Relaxed structures from a DFT study of interstitial O at the 90° Shockley partial in Si (Fd-3m)

They can include metastable forms and reference structures, such as a clean host or a free molecule. Learned potentials proposed many of the starting structures, and made any amorphous part.

The defect in the dipole's cell (OSi576), relaxed in r2SCAN:
577
Lattice="18.8602 -18.9094 0.0129 21.0645 18.9094 -0.0214 0 0 15.3992" pbc="T T T"
Si 19.643 -16.156 0.018
Si 21.829 -15.351 0.019
Si 15.068 -13.004 0.018
Si 21.736 -12.995 0.013
Si 17.289 -12.208 0.018
Si 23.92 -12.166 0.012
Si 10.54 -9.852 0.01
Si 17.258 -9.843 0.013
Si 23.893 -9.825 0.008
Si 19.483 -9.057 0.011
Si 19.514 -6.696 0.011
Si 26.116 -6.709 -0.001
Si 8.259 -5.883 0.008
Si 15.068 -5.9 0.005
Si 21.742 -5.906 0.007
Si 28.326 -5.946 0.022
Si 28.357 -3.607 0.026
Si 34.795 -3.612 0.001
Si 15.166 -3.533 0.004
Si 21.845 -3.547 0.007
Si 3.695 -2.763 0.013
Si 17.438 -2.759 0.004
Si 24.08 -2.758 -0.001
Si 17.733 -0.409 0.012
Si 36.713 -0.422 -0.002
Si 20.252 2.746 0.005
Si 34.004 2.721 0.022
Si 7.34 2.789 -0.001
Si 13.742 2.895 0.016
Si 29.312 3.435 0.038
Si 22.502 3.539 0.004
Si 36.224 3.54 0.011
Si 15.951 3.607 0.006
Si 29.35 5.833 0.018
Si 16.012 5.942 0.009
Si 22.612 5.897 0.002
Si 18.221 6.715 0.003
Si 24.856 6.674 0.005
Si 24.89 9.041 0.002
Si 11.641 9.064 -0.01
Si 18.244 9.062 0.006
Si 13.846 9.83 0.025
Si 20.459 9.835 -0.007
Si 27.125 9.827 0.013
Si 20.433 12.185 -0.015
Si 27.104 12.202 0
Si 16.013 12.958 -0.003
Si 22.639 12.984 -0.01
Si 22.556 15.341 -0.018
Si 18.104 16.125 0.001
Si 30.564 -2.882 0.148
Si 3.395 -0.401 0.059
Si 7.636 0.427 0.066
Si 13.822 12.164 0.059
Si 13.348 0.613 0.262
Si 31.033 -0.626 0.598
Si 11.136 0.617 1.255
Si 33.164 -0.582 1.621
Si 11.72 -3.426 1.805
Si 10.577 2.868 1.759
Si 16.325 -16.174 1.946
Si 18.52 -15.353 1.948
Si 18.42 -12.997 1.94
Si 25.023 -12.962 1.922
Si 13.888 -12.264 1.939
Si 20.627 -12.203 1.937
Si 13.889 -9.87 1.932
Si 20.593 -9.848 1.933
Si 27.184 -9.821 1.906
Si 16.128 -9.069 1.939
Si 29.402 -9.095 1.926
Si 9.425 -9.037 1.941
Si 22.8 -9.047 1.934
Si 29.397 -6.777 1.933
Si 16.163 -6.692 1.941
Si 22.828 -6.697 1.932
Si 9.433 -6.635 1.929
Si 18.409 -5.912 1.937
Si 25.043 -5.914 1.925
Si 11.686 -5.826 1.869
Si 25.131 -3.562 1.928
Si 4.842 -3.538 1.947
Si 18.513 -3.548 1.939
Si 20.763 -2.755 1.929
Si 33.724 -2.843 1.936
Si 14.056 -2.703 1.907
Si 21.036 -0.403 1.911
Si 27.583 -0.428 1.887
Si 23.306 0.386 1.861
Si 37.866 0.398 1.854
Si 23.611 2.735 1.917
Si 4.078 2.757 1.933
Si 16.963 2.755 1.936
Si 32.684 3.443 1.904
Si 19.188 3.547 1.932
Si 25.903 3.487 1.913
Si 6.228 3.606 1.904
Si 12.71 3.731 1.921
Si 32.696 5.837 1.905
Si 19.292 5.902 1.928
Si 25.981 5.864 1.919
Si 12.733 6.039 1.93
Si 14.947 6.743 1.934
Si 21.518 6.692 1.927
Si 8.341 6.766 1.861
Si 28.262 9.029 1.937
Si 14.952 9.071 1.945
Si 21.555 9.05 1.925
Si 23.78 9.84 1.925
Si 17.149 9.858 1.932
Si 17.118 12.204 1.931
Si 23.76 12.204 1.922
Si 19.327 12.957 1.909
Si 25.982 13.005 1.925
Si 19.251 15.295 1.893
Si 21.428 16.124 1.905
Si 21.196 18.489 1.883
Si 31.587 -6.004 2.021
Si 27.346 -2.789 1.955
Si 7.063 -2.707 1.955
Si 14.528 -0.374 2.008
Si 4.495 0.412 1.997
Si 16.744 0.4 1.96
Si 30.357 2.654 2.022
Si 28.241 6.63 1.958
Si 31.565 -3.679 2.088
Si 6.805 -0.339 2.104
Si 29.779 0.343 2.312
Si 11.235 -0.343 3.462
O 35.402 -0.055 3.506
Si 33.851 0.427 3.672
Si 9.469 3.686 3.695
Si 26.085 -9.072 3.838
Si 12.771 -9.035 3.846
Si 26.087 -6.745 3.849
Si 12.79 -6.635 3.824
Si 24.064 -2.766 3.848
Si 10.66 -2.65 3.753
Si 36.944 -0.506 3.775
Si 24.273 -0.41 3.824
Si 1.133 0.398 3.848
Si 26.485 0.369 3.775
Si 13.683 2.783 3.826
Si 33.862 2.777 3.829
Si 22.516 3.536 3.843
Si 36.162 3.464 3.835
Si 22.624 5.899 3.847
Si 9.451 6.011 3.764
Si 24.87 6.679 3.843
Si 18.234 9.042 3.85
Si 24.908 9.055 3.845
Si 20.421 12.182 3.849
Si 27.147 12.25 3.846
Si 22.628 12.975 3.847
Si 22.535 15.33 3.842
Si 18.212 16.063 3.845
Si 19.65 -16.155 3.869
Si 21.834 -15.347 3.87
Si 15.044 -13.059 3.857
Si 21.733 -12.997 3.862
Si 17.269 -12.239 3.86
Si 23.924 -12.198 3.857
Si 10.538 -9.864 3.863
Si 17.25 -9.868 3.858
Si 23.886 -9.855 3.854
Si 19.477 -9.074 3.857
Si 19.512 -6.711 3.856
Si 28.302 -6.042 3.853
Si 15.051 -5.874 3.863
Si 21.736 -5.913 3.855
Si 8.322 -5.803 3.864
Si 28.321 -3.734 3.862
Si 21.839 -3.557 3.851
Si 15.125 -3.496 3.869
Si 34.845 -3.539 3.874
Si 8.313 -3.389 3.854
Si 3.667 -2.771 3.865
Si 17.417 -2.746 3.865
Si 3.359 -0.409 3.872
Si 17.718 -0.395 3.92
Si 13.43 0.425 3.9
Si 19.988 0.395 3.871
Si 20.265 2.747 3.853
Si 26.968 2.696 3.876
Si 7.297 2.893 3.856
Si 15.899 3.555 3.856
Si 29.343 5.823 3.914
Si 15.99 5.907 3.858
Si 31.592 6.646 3.854
Si 18.204 6.691 3.852
Si 11.644 6.779 3.851
Si 11.642 9.101 3.858
Si 13.861 9.833 3.876
Si 20.447 9.829 3.852
Si 27.147 9.858 3.854
Si 13.853 12.16 3.907
Si 16.029 13.008 3.86
Si 30.452 -2.867 4.025
Si 29.303 3.423 3.978
Si 7.711 0.603 4.122
Si 29.877 -0.618 4.53
Si 9.912 0.608 5.125
Si 27.665 -0.621 5.515
Si 10.446 2.853 5.628
Si 11.71 -3.437 5.738
Si 8.355 6.747 5.713
Si 16.293 -16.179 5.786
Si 18.5 -15.367 5.787
Si 18.408 -13.008 5.788
Si 25.022 -12.946 5.795
Si 13.931 -12.22 5.781
Si 20.617 -12.215 5.787
Si 20.581 -9.859 5.785
Si 13.91 -9.841 5.767
Si 27.192 -9.829 5.758
Si 16.145 -9.056 5.78
Si 22.789 -9.066 5.778
Si 29.397 -9.064 5.792
Si 9.423 -9.044 5.791
Si 16.176 -6.688 5.777
Si 22.81 -6.72 5.781
Si 29.394 -6.743 5.799
Si 9.431 -6.644 5.786
Si 31.599 -5.999 5.839
Si 18.42 -5.911 5.78
Si 25.02 -5.95 5.774
Si 11.68 -5.834 5.763
Si 4.826 -3.556 5.782
Si 18.527 -3.552 5.778
Si 25.078 -3.615 5.777
Si 27.285 -2.904 5.767
Si 20.775 -2.755 5.778
Si 33.696 -2.773 5.783
Si 7.033 -2.71 5.771
Si 14.016 -2.697 5.817
Si 21.053 -0.405 5.79
Si 33.295 -0.426 5.757
Si 4.332 0.406 5.826
Si 16.585 0.406 5.844
Si 23.289 0.4 5.772
Si 37.795 0.386 5.764
Si 16.95 2.749 5.783
Si 23.59 2.749 5.78
Si 4.081 2.769 5.783
Si 19.184 3.54 5.775
Si 25.861 3.526 5.781
Si 32.808 3.55 5.81
Si 6.236 3.628 5.8
Si 12.658 3.586 5.753
Si 12.702 5.931 5.761
Si 19.29 5.899 5.776
Si 25.964 5.891 5.78
Si 32.759 5.909 5.787
Si 14.913 6.7 5.782
Si 21.52 6.683 5.773
Si 28.219 6.665 5.81
Si 14.935 9.04 5.797
Si 21.555 9.041 5.775
Si 28.253 9.05 5.787
Si 17.14 9.827 5.773
Si 23.78 9.828 5.773
Si 17.119 12.173 5.769
Si 23.754 12.192 5.77
Si 19.323 12.953 5.787
Si 25.974 12.99 5.771
Si 19.254 15.296 5.795
Si 21.429 16.13 5.776
Si 21.175 18.498 5.771
Si 31.577 -3.677 5.891
Si 6.537 -0.375 5.883
Si 14.264 -0.335 5.946
Si 30.599 2.691 5.901
Si 31.138 0.377 6.226
Si 9.819 -0.374 7.309
Si 26.76 0.329 7.534
Si 10.411 -2.683 7.596
Si 24.44 -0.415 7.637
Si 34.5 0.382 7.577
Si 9.464 3.676 7.587
Si 9.44 5.998 7.64
Si 19.639 -16.156 7.717
Si 21.827 -15.351 7.718
Si 15.067 -13.004 7.712
Si 21.735 -12.994 7.712
Si 17.288 -12.209 7.714
Si 23.92 -12.164 7.711
Si 10.54 -9.855 7.721
Si 17.258 -9.844 7.711
Si 23.895 -9.823 7.707
Si 12.782 -9.058 7.696
Si 19.483 -9.058 7.71
Si 26.103 -9.041 7.684
Si 12.813 -6.672 7.673
Si 19.514 -6.697 7.71
Si 26.123 -6.701 7.698
Si 8.259 -5.883 7.711
Si 15.068 -5.901 7.704
Si 21.741 -5.906 7.707
Si 28.336 -5.933 7.72
Si 28.379 -3.588 7.727
Si 34.801 -3.625 7.684
Si 8.188 -3.51 7.699
Si 15.166 -3.534 7.702
Si 21.845 -3.547 7.707
Si 3.692 -2.762 7.725
Si 17.438 -2.759 7.703
Si 24.079 -2.758 7.699
Si 17.734 -0.409 7.711
Si 36.716 -0.426 7.658
Si 19.97 0.397 7.694
Si 20.252 2.747 7.705
Si 27.008 2.691 7.668
Si 34.003 2.716 7.707
Si 7.34 2.789 7.701
Si 13.743 2.895 7.715
Si 22.502 3.54 7.705
Si 36.221 3.541 7.702
Si 15.951 3.607 7.705
Si 29.349 5.836 7.725
Si 16.012 5.942 7.707
Si 22.612 5.898 7.704
Si 11.644 6.741 7.681
Si 18.221 6.715 7.701
Si 24.856 6.674 7.707
Si 31.592 6.66 7.71
Si 24.89 9.041 7.704
Si 11.641 9.063 7.689
Si 18.243 9.063 7.703
Si 13.846 9.828 7.723
Si 20.459 9.834 7.705
Si 27.124 9.827 7.715
Si 20.432 12.183 7.71
Si 27.103 12.202 7.702
Si 16.016 12.948 7.687
Si 22.637 12.985 7.699
Si 22.552 15.343 7.702
Si 18.106 16.121 7.687
Si 3.378 -0.402 7.793
Si 1.124 0.395 7.752
Si 7.636 0.427 7.771
Si 29.308 3.441 7.755
Si 13.823 12.161 7.754
Si 30.593 -2.856 7.854
Si 13.349 0.613 7.961
Si 31.108 -0.614 8.391
Si 11.138 0.616 8.954
Si 33.333 -0.592 9.359
Si 11.722 -3.427 9.504
Si 10.578 2.867 9.459
Si 16.317 -16.155 9.641
Si 18.52 -15.353 9.643
Si 18.418 -12.996 9.637
Si 25.022 -12.961 9.621
Si 13.892 -12.262 9.637
Si 20.625 -12.203 9.635
Si 13.889 -9.868 9.629
Si 20.593 -9.847 9.632
Si 27.184 -9.82 9.605
Si 16.129 -9.068 9.638
Si 29.402 -9.095 9.624
Si 9.425 -9.035 9.646
Si 22.801 -9.047 9.633
Si 29.398 -6.776 9.63
Si 16.163 -6.691 9.64
Si 22.829 -6.696 9.63
Si 9.434 -6.634 9.631
Si 18.409 -5.912 9.636
Si 25.044 -5.914 9.623
Si 11.687 -5.827 9.568
Si 25.133 -3.562 9.625
Si 18.513 -3.547 9.639
Si 33.745 -2.884 9.629
Si 20.762 -2.755 9.628
Si 14.057 -2.703 9.607
Si 21.038 -0.403 9.612
Si 27.591 -0.431 9.58
Si 23.309 0.385 9.562
Si 37.698 0.392 9.613
Si 23.611 2.734 9.618
Si 4.076 2.757 9.634
Si 16.962 2.756 9.635
Si 32.723 3.385 9.63
Si 19.187 3.548 9.632
Si 25.902 3.486 9.617
Si 6.227 3.606 9.604
Si 12.711 3.73 9.62
Si 32.712 5.802 9.62
Si 19.291 5.904 9.628
Si 25.981 5.863 9.621
Si 12.733 6.038 9.629
Si 14.947 6.74 9.633
Si 21.518 6.69 9.63
Si 8.34 6.767 9.561
Si 21.555 9.047 9.632
Si 28.262 9.03 9.639
Si 14.95 9.068 9.644
Si 23.779 9.84 9.627
Si 17.148 9.853 9.629
Si 17.112 12.196 9.628
Si 23.758 12.204 9.627
Si 19.308 12.983 9.624
Si 25.981 13.005 9.628
Si 19.21 15.334 9.617
Si 21.397 16.137 9.615
Si 21.078 18.495 9.621
Si 31.591 -6.01 9.719
Si 4.841 -3.538 9.653
Si 27.349 -2.789 9.654
Si 7.063 -2.706 9.658
Si 14.53 -0.374 9.707
Si 4.495 0.413 9.71
Si 16.745 0.401 9.659
Si 30.37 2.645 9.731
Si 28.24 6.633 9.662
Si 31.573 -3.686 9.787
Si 6.805 -0.339 9.81
Si 29.779 0.341 10.032
Si 11.24 -0.344 11.16
Si 34.25 0.338 11.387
Si 9.469 3.685 11.394
Si 26.085 -9.073 11.537
Si 12.774 -9.036 11.546
Si 26.088 -6.746 11.548
Si 12.791 -6.636 11.524
Si 21.841 -3.554 11.549
Si 24.066 -2.764 11.545
Si 10.663 -2.65 11.452
Si 24.283 -0.41 11.523
Si 36.565 -0.42 11.493
Si 1.094 0.396 11.546
Si 26.499 0.365 11.476
Si 33.979 2.705 11.529
Si 13.684 2.783 11.526
Si 22.515 3.533 11.543
Si 36.206 3.525 11.538
Si 22.624 5.895 11.546
Si 9.449 6.008 11.463
Si 24.869 6.678 11.542
Si 24.909 9.054 11.544
Si 20.411 12.191 11.55
Si 27.149 12.249 11.546
Si 22.619 12.981 11.546
Si 22.519 15.338 11.541
Si 18.106 16.142 11.542
Si 19.643 -16.154 11.568
Si 21.829 -15.347 11.569
Si 15.06 -13.017 11.558
Si 21.73 -12.997 11.561
Si 17.284 -12.22 11.561
Si 23.922 -12.198 11.556
Si 10.543 -9.87 11.562
Si 17.259 -9.855 11.558
Si 23.886 -9.855 11.554
Si 19.483 -9.066 11.557
Si 19.516 -6.705 11.555
Si 28.303 -6.043 11.551
Si 15.052 -5.874 11.563
Si 21.74 -5.909 11.554
Si 8.323 -5.801 11.562
Si 28.324 -3.736 11.56
Si 34.809 -3.602 11.584
Si 15.125 -3.496 11.568
Si 8.317 -3.389 11.552
Si 3.656 -2.77 11.564
Si 17.418 -2.745 11.565
Si 3.333 -0.41 11.568
Si 17.718 -0.395 11.62
Si 13.434 0.424 11.599
Si 19.988 0.395 11.57
Si 20.264 2.747 11.553
Si 26.975 2.694 11.576
Si 7.297 2.892 11.556
Si 15.899 3.555 11.556
Si 29.348 5.823 11.614
Si 15.989 5.908 11.558
Si 31.601 6.635 11.553
Si 18.203 6.692 11.552
Si 11.641 6.774 11.55
Si 18.231 9.044 11.552
Si 11.636 9.093 11.557
Si 13.854 9.817 11.576
Si 20.442 9.835 11.552
Si 27.146 9.858 11.554
Si 13.838 12.139 11.608
Si 16.014 12.964 11.563
Si 30.458 -2.871 11.72
Si 29.312 3.425 11.677
Si 7.725 0.605 11.818
Si 29.887 -0.622 12.219
Si 9.921 0.61 12.823
Si 27.68 -0.622 13.223
Si 10.448 2.855 13.327
Si 11.712 -3.437 13.438
Si 33.41 -0.416 13.432
Si 37.68 0.382 13.427
Si 8.355 6.747 13.413
Si 21.099 18.503 13.448
Si 16.293 -16.165 13.49
Si 18.503 -15.366 13.493
Si 18.408 -13.006 13.49
Si 25.021 -12.946 13.494
Si 13.937 -12.213 13.484
Si 20.617 -12.214 13.488
Si 20.582 -9.858 13.485
Si 13.912 -9.837 13.47
Si 27.191 -9.83 13.458
Si 16.147 -9.053 13.481
Si 22.79 -9.066 13.478
Si 29.397 -9.066 13.492
Si 9.423 -9.04 13.484
Si 16.177 -6.686 13.477
Si 22.81 -6.719 13.48
Si 29.393 -6.744 13.5
Si 9.432 -6.642 13.482
Si 31.598 -6 13.54
Si 18.421 -5.91 13.479
Si 25.02 -5.95 13.473
Si 11.681 -5.835 13.462
Si 4.827 -3.557 13.474
Si 18.527 -3.551 13.478
Si 25.077 -3.614 13.474
Si 27.285 -2.905 13.463
Si 20.776 -2.755 13.477
Si 33.697 -2.782 13.491
Si 7.034 -2.711 13.466
Si 14.017 -2.697 13.517
Si 21.055 -0.405 13.489
Si 4.345 0.408 13.502
Si 16.585 0.406 13.544
Si 23.292 0.398 13.471
Si 16.949 2.749 13.483
Si 23.59 2.747 13.478
Si 4.08 2.77 13.48
Si 19.183 3.54 13.475
Si 25.861 3.524 13.477
Si 32.85 3.511 13.487
Si 6.236 3.629 13.499
Si 12.66 3.587 13.453
Si 12.702 5.932 13.461
Si 19.289 5.899 13.476
Si 25.965 5.89 13.477
Si 32.776 5.884 13.474
Si 14.913 6.699 13.484
Si 21.519 6.68 13.47
Si 28.219 6.665 13.506
Si 14.934 9.039 13.499
Si 21.555 9.038 13.468
Si 28.254 9.05 13.485
Si 17.139 9.826 13.479
Si 23.779 9.827 13.469
Si 17.113 12.17 13.478
Si 23.755 12.191 13.463
Si 19.304 12.984 13.473
Si 25.975 12.989 13.467
Si 19.214 15.342 13.471
Si 21.404 16.14 13.469
Si 31.573 -3.678 13.592
Si 6.546 -0.375 13.569
Si 14.264 -0.335 13.646
Si 30.622 2.686 13.583
Si 31.209 0.377 13.844
Si 9.82 -0.373 15.006
Si 26.761 0.329 15.235
Si 10.411 -2.682 15.294
Si 24.441 -0.416 15.337
Si 9.464 3.676 15.286
Si 9.44 5.998 15.34
Si 12.782 -9.057 15.397
Si 26.099 -9.046 15.384
Si 12.813 -6.671 15.374
Si 8.188 -3.51 15.396
Si 1.149 0.399 15.391
Si 19.969 0.396 15.392
Si 34.489 0.382 15.35
Si 27.009 2.69 15.361
Si 11.644 6.742 15.381
Si 31.592 6.664 15.385
